Relaxed structures from a DFT study of O at the Σ9 (114)[1-10] symmetric tilt grain boundary in bcc Mo

They can include metastable forms and reference structures, such as a clean host or a free molecule. Learned potentials proposed many of the starting structures, and made any amorphous part.

A periodic cell (144 Mo and 1 O atoms), relaxed in r2SCAN with the first 20 atoms held:
145
Lattice="8.9117 0 0 0 9.4523 0 0 0 27.2938" pbc="T T T"
Mo 1.114 3.699 0.082
Mo 5.57 3.699 0.082
Mo 3.342 8.425 0.082
Mo 7.798 8.425 0.082
Mo 1.114 1.07 0.304
Mo 5.57 1.07 0.304
Mo 3.342 5.796 0.304
Mo 7.798 5.796 0.304
Mo 3.342 3.192 1.466
Mo 7.798 3.192 1.466
Mo 1.114 7.918 1.466
Mo 5.57 7.918 1.466
Mo 3.342 0.528 25.355
Mo 7.798 0.528 25.355
Mo 1.114 5.255 25.355
Mo 5.57 5.255 25.355
Mo 3.342 3.078 26.033
Mo 7.798 3.078 26.033
Mo 1.114 7.804 26.033
Mo 5.57 7.804 26.033
Mo 3.344 0.627 2.083
Mo 7.798 0.627 2.081
Mo 1.115 5.353 2.081
Mo 5.571 5.353 2.081
Mo 1.116 2.663 2.856
Mo 5.572 2.664 2.854
Mo 3.344 7.388 2.853
Mo 7.8 7.389 2.853
Mo 1.117 0.064 3.549
Mo 5.571 0.064 3.547
Mo 3.345 4.79 3.55
Mo 7.801 4.79 3.551
Mo 3.343 2.134 4.34
Mo 7.801 2.134 4.34
Mo 1.117 6.859 4.342
Mo 5.571 6.859 4.339
Mo 1.116 4.26 5.04
Mo 5.572 4.259 5.038
Mo 3.345 8.985 5.037
Mo 7.802 8.985 5.036
Mo 1.118 1.629 5.801
Mo 5.573 1.629 5.796
Mo 3.344 6.355 5.8
Mo 7.8 6.355 5.798
Mo 3.345 3.74 6.517
Mo 7.802 3.738 6.513
Mo 1.115 8.465 6.512
Mo 5.573 8.467 6.508
Mo 3.342 1.095 7.303
Mo 7.8 1.1 7.3
Mo 1.116 5.821 7.308
Mo 5.576 5.822 7.302
Mo 1.117 3.212 8.009
Mo 5.569 3.208 8.002
Mo 3.344 7.934 8.005
Mo 7.802 7.938 8.004
Mo 5.568 0.586 8.749
Mo 1.118 0.585 8.766
Mo 3.342 5.314 8.758
Mo 7.803 5.312 8.753
Mo 3.339 2.704 9.486
Mo 7.797 2.694 9.475
Mo 1.122 7.429 9.476
Mo 5.571 7.431 9.467
Mo 7.796 0.034 10.234
Mo 3.342 0.048 10.259
Mo 1.124 4.778 10.284
Mo 5.561 4.767 10.259
Mo 1.112 2.172 10.988
Mo 5.572 2.152 10.965
Mo 3.355 6.916 10.978
Mo 7.818 6.902 10.969
Mo 3.394 4.205 11.635
Mo 7.766 4.208 11.658
Mo 1.122 8.927 11.694
Mo 5.568 8.931 11.666
Mo 7.767 1.565 12.343
Mo 5.636 6.412 12.343
Mo 3.351 1.63 12.359
Mo 1.113 6.461 12.374
Mo 1.12 1.021 13.727
Mo 5.557 1.011 13.717
Mo 0.468 3.551 13.743
Mo 7.81 5.77 13.73
Mo 3.523 5.855 13.681
Mo 5.704 3.626 13.856
Mo 3.335 8.377 14.014
Mo 7.811 8.397 14.034
O 2.129 4.49 14.18
Mo 3.352 1.534 15.127
Mo 7.769 1.515 15.132
Mo 5.585 6.267 15.136
Mo 1.152 6.188 15.154
Mo 1.105 8.816 15.743
Mo 3.347 4.098 15.822
Mo 7.768 4.111 15.829
Mo 5.57 8.828 15.768
Mo 1.106 2.054 16.526
Mo 5.559 2.06 16.526
Mo 3.353 6.785 16.537
Mo 7.811 6.783 16.529
Mo 5.57 4.65 17.243
Mo 3.337 9.387 17.219
Mo 7.793 9.374 17.232
Mo 1.093 4.645 17.297
Mo 3.335 2.58 18.026
Mo 7.786 2.569 18.032
Mo 1.115 7.31 18.002
Mo 5.567 7.313 18.02
Mo 1.114 0.461 18.71
Mo 5.562 0.463 18.719
Mo 3.345 5.189 18.735
Mo 7.791 5.197 18.747
Mo 1.11 3.084 19.492
Mo 5.566 3.085 19.485
Mo 3.339 7.817 19.483
Mo 7.798 7.822 19.479
Mo 3.338 0.974 20.197
Mo 7.795 0.979 20.197
Mo 1.11 5.711 20.202
Mo 5.57 5.709 20.196
Mo 3.342 3.624 20.99
Mo 7.796 3.625 20.991
Mo 1.111 8.348 20.981
Mo 5.57 8.351 20.984
Mo 1.113 1.51 21.69
Mo 5.569 1.511 21.692
Mo 3.341 6.24 21.694
Mo 7.795 6.24 21.698
Mo 1.113 4.137 22.444
Mo 5.568 4.136 22.444
Mo 3.341 8.864 22.44
Mo 7.798 8.865 22.441
Mo 3.34 2.017 23.159
Mo 7.798 2.018 23.159
Mo 1.114 6.746 23.16
Mo 5.568 6.746 23.159
Mo 3.342 4.679 23.947
Mo 7.798 4.68 23.945
Mo 1.114 9.404 23.944
Mo 5.57 9.405 23.944
Mo 1.115 2.554 24.655
Mo 5.571 2.555 24.655
Mo 3.342 7.279 24.656
Mo 7.799 7.282 24.658

A periodic cell (144 Mo and 1 O atoms), relaxed in r2SCAN with the first 20 atoms held:
145
Lattice="8.9117 0 0 0 9.4523 0 0 0 27.2938" pbc="T T T"
Mo 1.114 3.699 0.082
Mo 5.57 3.699 0.082
Mo 3.342 8.425 0.082
Mo 7.798 8.425 0.082
Mo 1.114 1.07 0.304
Mo 5.57 1.07 0.304
Mo 3.342 5.796 0.304
Mo 7.798 5.796 0.304
Mo 3.342 3.192 1.466
Mo 7.798 3.192 1.466
Mo 1.114 7.918 1.466
Mo 5.57 7.918 1.466
Mo 3.342 0.528 25.355
Mo 7.798 0.528 25.355
Mo 1.114 5.255 25.355
Mo 5.57 5.255 25.355
Mo 3.342 3.078 26.033
Mo 7.798 3.078 26.033
Mo 1.114 7.804 26.033
Mo 5.57 7.804 26.033
Mo 3.337 0.616 2.083
Mo 7.793 0.616 2.083
Mo 1.109 5.343 2.082
Mo 5.564 5.342 2.083
Mo 1.108 2.645 2.854
Mo 5.564 2.644 2.854
Mo 3.336 7.371 2.856
Mo 7.792 7.371 2.855
Mo 1.105 0.041 3.553
Mo 5.561 0.041 3.552
Mo 3.333 4.767 3.551
Mo 7.789 4.766 3.554
Mo 3.33 2.105 4.337
Mo 7.786 2.105 4.336
Mo 1.102 6.832 4.337
Mo 5.557 6.831 4.336
Mo 1.1 4.225 5.037
Mo 5.556 4.224 5.037
Mo 7.783 8.949 5.037
Mo 3.329 8.95 5.038
Mo 1.097 1.586 5.803
Mo 5.553 1.588 5.802
Mo 3.324 6.313 5.805
Mo 7.781 6.314 5.804
Mo 3.322 3.694 6.513
Mo 7.778 3.695 6.516
Mo 1.095 8.421 6.515
Mo 5.55 8.42 6.514
Mo 3.319 1.044 7.296
Mo 7.775 1.047 7.292
Mo 1.091 5.772 7.294
Mo 5.548 5.771 7.292
Mo 1.09 3.154 8.003
Mo 5.541 3.152 8.004
Mo 3.318 7.874 8.006
Mo 7.774 7.876 8.007
Mo 1.09 0.512 8.774
Mo 5.536 0.513 8.765
Mo 3.314 5.242 8.775
Mo 7.77 5.238 8.778
Mo 3.31 2.634 9.473
Mo 7.767 2.63 9.473
Mo 1.086 7.356 9.476
Mo 5.54 7.354 9.472
Mo 7.767 9.425 10.236
Mo 1.079 4.705 10.256
Mo 5.541 4.703 10.251
Mo 3.304 9.424 10.261
Mo 1.084 2.095 10.953
Mo 5.528 2.093 10.954
Mo 3.303 6.819 10.967
Mo 7.767 6.823 10.966
Mo 3.308 4.125 11.714
Mo 7.769 4.121 11.736
Mo 5.527 8.84 11.706
Mo 1.085 8.863 11.742
Mo 7.754 1.517 12.329
Mo 3.277 1.554 12.354
Mo 1.093 6.282 12.371
Mo 5.521 6.263 12.36
Mo 7.69 8.327 13.303
Mo 1.091 3.649 13.403
Mo 5.517 3.673 13.398
Mo 3.29 8.346 13.624
Mo 1.057 1.036 13.748
Mo 5.448 1.034 13.724
Mo 7.784 5.75 13.746
Mo 3.337 5.716 13.762
Mo 7.515 1.896 14.94
Mo 3.338 1.626 15.117
Mo 1.146 6.244 15.124
Mo 5.591 6.337 15.115
O 0.045 0.702 15.568
Mo 3.346 4.155 15.812
Mo 7.778 4.232 15.831
Mo 1.379 8.686 15.753
Mo 5.583 8.904 15.776
Mo 1.145 2.168 16.515
Mo 5.538 2.155 16.514
Mo 3.427 6.792 16.523
Mo 7.831 6.87 16.499
Mo 7.806 0.007 17.193
Mo 5.578 4.738 17.246
Mo 3.378 9.439 17.214
Mo 1.139 4.726 17.25
Mo 3.353 2.654 18.028
Mo 7.797 2.677 18.011
Mo 1.142 7.362 18.02
Mo 5.603 7.384 18.004
Mo 1.144 0.51 18.733
Mo 5.593 0.523 18.727
Mo 3.365 5.243 18.749
Mo 7.814 5.261 18.745
Mo 1.126 3.135 19.477
Mo 5.585 3.138 19.49
Mo 3.37 7.858 19.481
Mo 7.814 7.875 19.471
Mo 3.353 1.023 20.186
Mo 7.815 1.022 20.174
Mo 1.126 5.753 20.195
Mo 5.592 5.758 20.193
Mo 3.355 3.664 20.989
Mo 7.81 3.661 20.984
Mo 1.127 8.387 20.982
Mo 5.587 8.392 20.981
Mo 1.127 1.546 21.684
Mo 5.581 1.547 21.69
Mo 3.354 6.276 21.697
Mo 7.81 6.273 21.698
Mo 1.125 4.164 22.44
Mo 5.579 4.165 22.443
Mo 3.352 8.893 22.438
Mo 7.809 8.892 22.434
Mo 3.349 2.037 23.155
Mo 7.805 2.036 23.152
Mo 1.123 6.766 23.158
Mo 5.579 6.767 23.156
Mo 3.348 4.695 23.95
Mo 7.804 4.695 23.945
Mo 1.119 9.421 23.944
Mo 5.575 9.422 23.945
Mo 1.117 2.564 24.654
Mo 5.576 2.566 24.656
Mo 3.346 7.293 24.657
Mo 7.802 7.294 24.657

A periodic cell (144 Mo and 1 O atoms), relaxed in r2SCAN with the first 20 atoms held:
145
Lattice="8.9117 0 0 0 9.4523 0 0 0 27.2938" pbc="T T T"
Mo 1.114 3.699 0.082
Mo 5.57 3.699 0.082
Mo 3.342 8.425 0.082
Mo 7.798 8.425 0.082
Mo 1.114 1.07 0.304
Mo 5.57 1.07 0.304
Mo 3.342 5.796 0.304
Mo 7.798 5.796 0.304
Mo 3.342 3.192 1.466
Mo 7.798 3.192 1.466
Mo 1.114 7.918 1.466
Mo 5.57 7.918 1.466
Mo 3.342 0.528 25.355
Mo 7.798 0.528 25.355
Mo 1.114 5.255 25.355
Mo 5.57 5.255 25.355
Mo 3.342 3.078 26.033
Mo 7.798 3.078 26.033
Mo 1.114 7.804 26.033
Mo 5.57 7.804 26.033
Mo 3.347 0.628 2.082
Mo 7.803 0.627 2.083
Mo 1.119 5.353 2.082
Mo 5.575 5.354 2.08
Mo 1.12 2.662 2.857
Mo 5.579 2.663 2.856
Mo 3.349 7.39 2.853
Mo 7.805 7.391 2.853
Mo 3.353 4.79 3.546
Mo 1.124 0.064 3.552
Mo 5.58 0.065 3.551
Mo 7.808 4.792 3.55
Mo 3.354 2.131 4.341
Mo 7.809 2.131 4.343
Mo 1.128 6.861 4.338
Mo 5.583 6.861 4.339
Mo 1.13 4.257 5.037
Mo 5.583 4.259 5.035
Mo 3.356 8.986 5.04
Mo 7.814 8.985 5.044
Mo 1.131 1.628 5.809
Mo 5.587 1.628 5.803
Mo 3.359 6.358 5.796
Mo 7.815 6.353 5.794
Mo 3.36 3.74 6.509
Mo 7.814 3.739 6.514
Mo 1.131 8.465 6.516
Mo 5.592 8.468 6.518
Mo 3.358 1.095 7.304
Mo 7.819 1.095 7.316
Mo 1.131 5.827 7.295
Mo 5.596 5.831 7.298
Mo 1.131 3.208 8.009
Mo 5.589 3.211 7.997
Mo 3.374 7.93 8.008
Mo 7.818 7.948 8.018
Mo 3.368 5.308 8.742
Mo 7.818 5.327 8.744
Mo 1.149 0.574 8.758
Mo 5.597 0.587 8.766
Mo 3.36 2.709 9.466
Mo 7.802 2.734 9.478
Mo 1.145 7.419 9.475
Mo 5.607 7.441 9.491
Mo 1.145 4.781 10.234
Mo 5.582 4.792 10.238
Mo 3.381 0.042 10.274
Mo 7.811 0.061 10.295
Mo 1.151 2.221 10.972
Mo 5.548 2.204 10.981
Mo 3.431 6.843 10.969
Mo 7.836 6.919 10.993
Mo 7.785 4.274 11.643
Mo 3.353 4.193 11.672
Mo 1.375 8.726 11.736
Mo 5.589 8.941 11.709
O 0.05 0.757 11.911
Mo 3.344 1.657 12.38
Mo 1.15 6.277 12.373
Mo 5.597 6.367 12.381
Mo 7.528 1.948 12.568
Mo 1.063 1.032 13.737
Mo 3.338 5.715 13.724
Mo 7.787 5.732 13.742
Mo 5.458 1.033 13.761
Mo 3.294 8.345 13.886
Mo 1.104 3.64 14.089
Mo 5.504 3.66 14.098
Mo 7.706 8.309 14.177
Mo 3.283 1.519 15.138
Mo 1.098 6.248 15.122
Mo 5.527 6.23 15.129
Mo 7.758 1.48 15.163
Mo 7.772 4.08 15.75
Mo 1.088 8.823 15.741
Mo 3.313 4.088 15.772
Mo 5.532 8.801 15.774
Mo 1.089 2.047 16.538
Mo 5.532 2.045 16.538
Mo 3.308 6.772 16.525
Mo 7.772 6.773 16.526
Mo 1.083 4.653 17.234
Mo 5.545 4.651 17.239
Mo 3.31 9.372 17.227
Mo 7.771 9.372 17.251
Mo 3.315 2.579 18.021
Mo 7.773 2.575 18.019
Mo 1.091 7.301 18.017
Mo 5.546 7.3 18.02
Mo 1.095 0.451 18.718
Mo 5.542 0.452 18.725
Mo 3.319 5.181 18.718
Mo 7.775 5.178 18.714
Mo 1.094 3.086 19.485
Mo 5.547 3.083 19.484
Mo 3.323 7.806 19.481
Mo 7.779 7.808 19.48
Mo 3.324 0.974 20.195
Mo 7.779 0.978 20.199
Mo 1.096 5.703 20.198
Mo 5.553 5.702 20.199
Mo 3.327 3.621 20.986
Mo 7.783 3.623 20.983
Mo 1.1 8.348 20.983
Mo 5.555 8.347 20.985
Mo 1.101 1.508 21.69
Mo 5.557 1.51 21.691
Mo 3.328 6.235 21.689
Mo 7.786 6.235 21.689
Mo 1.103 4.136 22.442
Mo 5.56 4.136 22.441
Mo 3.333 8.861 22.44
Mo 7.787 8.86 22.441
Mo 3.333 2.016 23.158
Mo 7.789 2.016 23.159
Mo 1.106 6.743 23.158
Mo 5.561 6.742 23.158
Mo 3.337 4.677 23.945
Mo 7.793 4.675 23.942
Mo 1.109 9.403 23.943
Mo 5.565 9.403 23.944
Mo 1.111 2.553 24.655
Mo 5.567 2.554 24.654
Mo 3.339 7.28 24.653
Mo 7.795 7.279 24.654

A periodic cell (144 Mo and 1 O atoms), relaxed in r2SCAN with the first 20 atoms held:
145
Lattice="8.9117 0 0 0 9.4523 0 0 0 27.2938" pbc="T T T"
Mo 1.114 3.699 0.082
Mo 5.57 3.699 0.082
Mo 3.342 8.425 0.082
Mo 7.798 8.425 0.082
Mo 1.114 1.07 0.304
Mo 5.57 1.07 0.304
Mo 3.342 5.796 0.304
Mo 7.798 5.796 0.304
Mo 3.342 3.192 1.466
Mo 7.798 3.192 1.466
Mo 1.114 7.918 1.466
Mo 5.57 7.918 1.466
Mo 3.342 0.528 25.355
Mo 7.798 0.528 25.355
Mo 1.114 5.255 25.355
Mo 5.57 5.255 25.355
Mo 3.342 3.078 26.033
Mo 7.798 3.078 26.033
Mo 1.114 7.804 26.033
Mo 5.57 7.804 26.033
Mo 3.348 0.626 2.086
Mo 7.803 0.627 2.084
Mo 1.12 5.352 2.084
Mo 5.575 5.351 2.084
Mo 1.123 2.662 2.859
Mo 5.576 2.662 2.858
Mo 3.349 7.388 2.855
Mo 7.806 7.388 2.855
Mo 1.124 0.063 3.551
Mo 5.58 0.061 3.553
Mo 3.352 4.789 3.554
Mo 7.808 4.788 3.552
Mo 3.354 2.13 4.35
Mo 7.811 2.131 4.341
Mo 1.127 6.859 4.343
Mo 5.581 6.857 4.341
Mo 1.128 4.256 5.043
Mo 5.584 4.255 5.042
Mo 3.356 8.984 5.046
Mo 7.813 8.982 5.041
Mo 1.129 1.625 5.808
Mo 5.586 1.626 5.808
Mo 3.358 6.349 5.803
Mo 7.816 6.351 5.799
Mo 3.357 3.735 6.522
Mo 7.815 3.735 6.516
Mo 1.136 8.467 6.516
Mo 5.587 8.463 6.518
Mo 3.364 1.091 7.327
Mo 7.812 1.098 7.3
Mo 1.136 5.822 7.309
Mo 5.588 5.816 7.301
Mo 1.136 3.205 8.015
Mo 5.583 3.201 8.016
Mo 3.364 7.941 8.015
Mo 7.825 7.929 8.004
Mo 1.147 0.587 8.768
Mo 5.595 0.583 8.778
Mo 3.359 5.312 8.767
Mo 7.824 5.3 8.759
Mo 3.363 2.706 9.512
Mo 7.816 2.703 9.485
Mo 1.152 7.438 9.485
Mo 5.607 7.407 9.457
Mo 7.848 0.045 10.238
Mo 3.395 0.058 10.314
Mo 1.123 4.773 10.271
Mo 5.608 4.759 10.261
Mo 1.106 2.192 10.98
Mo 5.58 2.205 10.99
Mo 3.373 6.86 10.954
Mo 7.866 6.856 10.977
Mo 5.801 8.793 11.618
Mo 3.334 4.243 11.697
Mo 7.811 4.19 11.713
Mo 1.087 8.943 11.675
Mo 7.76 1.636 12.381
Mo 3.189 1.791 12.449
Mo 5.612 6.301 12.366
Mo 1.134 6.386 12.379
O 4.047 9.348 12.499
Mo 1.021 1.047 13.736
Mo 5.447 0.972 13.694
Mo 3.352 5.786 13.743
Mo 7.8 5.751 13.736
Mo 5.532 3.606 13.947
Mo 1.11 3.682 13.981
Mo 7.747 8.387 13.984
Mo 3.247 8.384 14.143
Mo 7.738 1.542 15.108
Mo 1.096 6.271 15.124
Mo 5.558 6.273 15.119
Mo 3.268 1.579 15.171
Mo 3.318 4.124 15.75
Mo 7.767 4.108 15.743
Mo 1.082 8.841 15.757
Mo 5.548 8.844 15.778
Mo 1.069 2.077 16.53
Mo 5.537 2.073 16.503
Mo 3.32 6.791 16.548
Mo 7.774 6.799 16.521
Mo 1.087 4.67 17.219
Mo 5.551 4.67 17.215
Mo 3.31 9.399 17.241
Mo 7.766 9.399 17.227
Mo 3.321 2.601 18.02
Mo 7.772 2.599 18.005
Mo 1.089 7.322 18.016
Mo 5.551 7.322 18.018
Mo 1.089 0.475 18.716
Mo 5.552 0.476 18.715
Mo 3.324 5.2 18.714
Mo 7.776 5.199 18.709
Mo 1.092 3.103 19.475
Mo 5.551 3.101 19.47
Mo 3.326 7.829 19.483
Mo 7.782 7.828 19.477
Mo 3.324 0.995 20.195
Mo 7.78 0.994 20.19
Mo 1.099 5.717 20.188
Mo 5.556 5.715 20.188
Mo 3.329 3.637 20.984
Mo 7.785 3.635 20.979
Mo 1.1 8.362 20.981
Mo 5.558 8.362 20.98
Mo 1.102 1.522 21.688
Mo 5.559 1.522 21.686
Mo 3.33 6.248 21.687
Mo 7.786 6.247 21.685
Mo 1.104 4.146 22.437
Mo 5.56 4.146 22.436
Mo 3.333 8.872 22.441
Mo 7.789 8.872 22.438
Mo 3.334 2.025 23.156
Mo 7.79 2.025 23.155
Mo 1.106 6.75 23.154
Mo 5.563 6.749 23.155
Mo 3.338 4.683 23.944
Mo 7.793 4.683 23.942
Mo 1.11 9.409 23.941
Mo 5.566 9.409 23.942
Mo 1.111 2.558 24.653
Mo 5.568 2.557 24.653
Mo 3.34 7.285 24.651
Mo 7.796 7.285 24.651

A periodic cell (144 Mo and 1 O atoms), relaxed in r2SCAN with the first 20 atoms held:
145
Lattice="8.9117 0 0 0 9.4523 0 0 0 27.2938" pbc="T T T"
Mo 1.114 3.699 0.082
Mo 5.57 3.699 0.082
Mo 3.342 8.425 0.082
Mo 7.798 8.425 0.082
Mo 1.114 1.07 0.304
Mo 5.57 1.07 0.304
Mo 3.342 5.796 0.304
Mo 7.798 5.796 0.304
Mo 3.342 3.192 1.466
Mo 7.798 3.192 1.466
Mo 1.114 7.918 1.466
Mo 5.57 7.918 1.466
Mo 3.342 0.528 25.355
Mo 7.798 0.528 25.355
Mo 1.114 5.255 25.355
Mo 5.57 5.255 25.355
Mo 3.342 3.078 26.033
Mo 7.798 3.078 26.033
Mo 1.114 7.804 26.033
Mo 5.57 7.804 26.033
Mo 3.342 0.625 2.085
Mo 7.797 0.624 2.086
Mo 1.114 5.351 2.081
Mo 5.569 5.351 2.081
Mo 1.115 2.659 2.855
Mo 5.571 2.659 2.855
Mo 3.342 7.386 2.859
Mo 7.797 7.385 2.86
Mo 1.114 0.06 3.553
Mo 5.57 0.059 3.552
Mo 3.343 4.785 3.553
Mo 7.798 4.785 3.553
Mo 3.341 2.128 4.343
Mo 7.797 2.128 4.342
Mo 1.113 6.855 4.338
Mo 5.569 6.854 4.339
Mo 1.113 4.253 5.038
Mo 5.569 4.254 5.04
Mo 3.342 8.976 5.043
Mo 7.797 8.977 5.043
Mo 1.113 1.619 5.801
Mo 5.569 1.621 5.803
Mo 3.341 6.346 5.809
Mo 7.796 6.347 5.811
Mo 3.341 3.731 6.519
Mo 7.797 3.731 6.518
Mo 1.113 8.459 6.516
Mo 5.567 8.456 6.517
Mo 3.339 1.082 7.308
Mo 7.797 1.083 7.306
Mo 1.111 5.821 7.292
Mo 5.568 5.814 7.302
Mo 1.112 3.205 8.004
Mo 5.568 3.198 8.003
Mo 3.338 7.921 8.022
Mo 7.795 7.921 8.02
Mo 1.11 0.565 8.771
Mo 5.563 0.569 8.765
Mo 3.346 5.297 8.776
Mo 7.789 5.296 8.778
Mo 3.344 2.687 9.481
Mo 7.796 2.686 9.477
Mo 1.11 7.415 9.483
Mo 5.565 7.417 9.487
Mo 1.116 4.78 10.228
Mo 3.332 0.027 10.274
Mo 7.795 0.025 10.264
Mo 5.573 4.767 10.272
Mo 5.564 2.144 10.962
Mo 1.111 2.152 10.957
Mo 3.335 6.89 10.993
Mo 7.8 6.893 10.995
Mo 3.362 4.197 11.696
Mo 7.788 4.186 11.706
Mo 5.556 8.897 11.685
Mo 1.118 8.935 11.759
Mo 7.768 1.57 12.329
Mo 3.336 1.612 12.368
Mo 1.114 6.375 12.385
Mo 5.573 6.357 12.385
Mo 1.147 3.79 13.178
Mo 5.56 3.635 13.568
Mo 5.542 0.994 13.713
Mo 1.118 1.113 13.752
Mo 3.367 5.744 13.766
Mo 7.773 5.74 13.764
Mo 3.268 8.385 13.865
Mo 7.824 8.363 13.972
O 0.253 2.806 14.791
Mo 7.682 1.418 15.132
Mo 3.399 1.573 15.126
Mo 1.124 6.236 15.13
Mo 5.567 6.272 15.127
Mo 1.108 8.815 15.71
Mo 3.361 4.125 15.808
Mo 7.822 4.124 15.795
Mo 5.537 8.805 15.765
Mo 1.151 2.093 16.525
Mo 5.571 2.077 16.518
Mo 3.337 6.79 16.523
Mo 7.801 6.78 16.519
Mo 5.571 4.668 17.22
Mo 3.334 9.395 17.207
Mo 7.797 9.386 17.213
Mo 1.136 4.706 17.287
Mo 3.343 2.604 18.023
Mo 7.796 2.595 18.021
Mo 1.114 7.33 18.008
Mo 5.569 7.326 18.008
Mo 1.118 0.471 18.714
Mo 5.564 0.473 18.714
Mo 3.346 5.21 18.743
Mo 7.796 5.204 18.732
Mo 1.116 3.093 19.479
Mo 5.573 3.102 19.481
Mo 3.34 7.83 19.478
Mo 7.795 7.824 19.482
Mo 3.342 0.99 20.186
Mo 7.798 0.988 20.186
Mo 1.114 5.72 20.2
Mo 5.569 5.715 20.187
Mo 3.344 3.633 20.988
Mo 7.797 3.633 20.985
Mo 1.111 8.361 20.978
Mo 5.57 8.361 20.978
Mo 1.113 1.519 21.687
Mo 5.569 1.518 21.687
Mo 3.343 6.252 21.694
Mo 7.796 6.25 21.689
Mo 1.113 4.144 22.439
Mo 5.571 4.145 22.44
Mo 3.339 8.871 22.437
Mo 7.798 8.871 22.439
Mo 3.341 2.023 23.154
Mo 7.797 2.022 23.154
Mo 1.113 6.75 23.157
Mo 5.569 6.75 23.155
Mo 3.342 4.684 23.947
Mo 7.798 4.682 23.946
Mo 1.115 9.409 23.941
Mo 5.57 9.409 23.941
Mo 1.115 2.556 24.654
Mo 5.57 2.556 24.653
Mo 3.343 7.285 24.656
Mo 7.798 7.284 24.653

A periodic cell (143 Mo and 1 O atoms), relaxed in r2SCAN with the first 20 atoms held:
144
Lattice="8.9117 0 0 0 9.4523 0 0 0 27.2938" pbc="T T T"
Mo 1.114 3.699 0.082
Mo 5.57 3.699 0.082
Mo 3.342 8.425 0.082
Mo 7.798 8.425 0.082
Mo 1.114 1.07 0.304
Mo 5.57 1.07 0.304
Mo 3.342 5.796 0.304
Mo 7.798 5.796 0.304
Mo 3.342 3.192 1.466
Mo 7.798 3.192 1.466
Mo 1.114 7.918 1.466
Mo 5.57 7.918 1.466
Mo 3.342 0.528 25.355
Mo 7.798 0.528 25.355
Mo 1.114 5.255 25.355
Mo 5.57 5.255 25.355
Mo 3.342 3.078 26.033
Mo 7.798 3.078 26.033
Mo 1.114 7.804 26.033
Mo 5.57 7.804 26.033
Mo 3.344 0.626 2.101
Mo 7.799 0.626 2.101
Mo 1.116 5.351 2.099
Mo 5.571 5.352 2.097
Mo 1.117 2.663 2.876
Mo 5.571 2.665 2.876
Mo 3.344 7.391 2.874
Mo 7.801 7.39 2.872
Mo 1.117 0.063 3.574
Mo 5.572 0.064 3.572
Mo 3.344 4.79 3.571
Mo 7.801 4.788 3.57
Mo 3.343 2.132 4.369
Mo 7.801 2.132 4.368
Mo 1.117 6.862 4.367
Mo 5.572 6.86 4.365
Mo 1.118 4.256 5.07
Mo 5.573 4.257 5.068
Mo 3.345 8.984 5.074
Mo 7.801 8.984 5.072
Mo 1.118 1.624 5.848
Mo 5.573 1.625 5.841
Mo 3.343 6.355 5.837
Mo 7.803 6.355 5.835
Mo 3.346 3.74 6.554
Mo 7.8 3.738 6.552
Mo 1.118 8.465 6.56
Mo 5.572 8.466 6.554
Mo 1.116 5.822 7.345
Mo 5.572 5.826 7.343
Mo 3.344 1.093 7.358
Mo 7.804 1.094 7.353
Mo 1.118 3.208 8.062
Mo 5.573 3.207 8.055
Mo 3.343 7.942 8.069
Mo 7.8 7.939 8.058
Mo 1.119 0.571 8.849
Mo 5.572 0.585 8.821
Mo 3.34 5.312 8.809
Mo 7.802 5.309 8.808
Mo 3.343 2.696 9.534
Mo 7.81 2.696 9.536
Mo 1.112 7.439 9.542
Mo 5.569 7.429 9.52
Mo 7.812 0.042 10.334
Mo 1.119 4.778 10.307
Mo 5.57 4.767 10.299
Mo 3.324 0.042 10.364
Mo 5.584 2.164 11.027
Mo 3.328 6.916 11.034
Mo 7.812 6.909 11.022
Mo 1.146 2.181 11.057
Mo 3.345 4.194 11.737
Mo 7.808 4.168 11.722
Mo 5.57 8.921 11.757
Mo 1.125 9.015 11.973
Mo 7.905 1.64 12.424
Mo 3.32 1.671 12.442
Mo 5.57 6.339 12.377
Mo 1.113 6.397 12.402
O 0.087 0.261 13.748
Mo 5.589 1.072 13.737
Mo 3.322 5.739 13.735
Mo 7.824 5.695 13.732
Mo 1.13 3.652 13.794
Mo 7.543 8.3 13.765
Mo 3.354 8.451 13.911
Mo 5.585 3.709 14.003
Mo 3.292 1.525 15.047
Mo 7.905 1.559 15.085
Mo 1.109 6.3 15.106
Mo 5.569 6.272 15.103
Mo 1.127 8.914 15.503
Mo 3.337 4.104 15.709
Mo 7.797 4.1 15.744
Mo 5.562 8.862 15.718
Mo 1.134 2.1 16.456
Mo 5.573 2.073 16.479
Mo 3.325 6.824 16.47
Mo 7.805 6.829 16.478
Mo 3.318 9.405 17.15
Mo 1.115 4.689 17.191
Mo 5.562 4.678 17.186
Mo 7.802 9.408 17.169
Mo 3.338 2.603 17.96
Mo 7.802 2.608 17.967
Mo 1.108 7.345 17.966
Mo 5.563 7.336 17.983
Mo 1.11 0.474 18.65
Mo 5.569 0.488 18.674
Mo 3.333 5.211 18.677
Mo 7.799 5.213 18.68
Mo 1.112 3.109 19.436
Mo 5.568 3.11 19.437
Mo 3.338 7.842 19.429
Mo 7.794 7.839 19.438
Mo 3.338 0.998 20.146
Mo 7.796 0.998 20.151
Mo 1.111 5.725 20.159
Mo 5.567 5.728 20.157
Mo 3.342 3.641 20.949
Mo 1.113 8.365 20.947
Mo 7.795 3.639 20.951
Mo 5.567 8.37 20.952
Mo 1.114 1.522 21.651
Mo 5.568 1.524 21.658
Mo 3.34 6.252 21.66
Mo 7.796 6.252 21.661
Mo 1.114 4.148 22.415
Mo 5.569 4.148 22.417
Mo 3.341 8.875 22.413
Mo 7.797 8.876 22.414
Mo 3.34 2.024 23.136
Mo 7.798 2.025 23.137
Mo 1.114 6.754 23.137
Mo 5.569 6.753 23.137
Mo 3.341 4.684 23.926
Mo 7.799 4.684 23.928
Mo 1.113 9.41 23.926
Mo 5.57 9.411 23.928
Mo 1.115 2.559 24.636
Mo 5.57 2.561 24.638
Mo 3.342 7.285 24.639
Mo 7.799 7.286 24.64
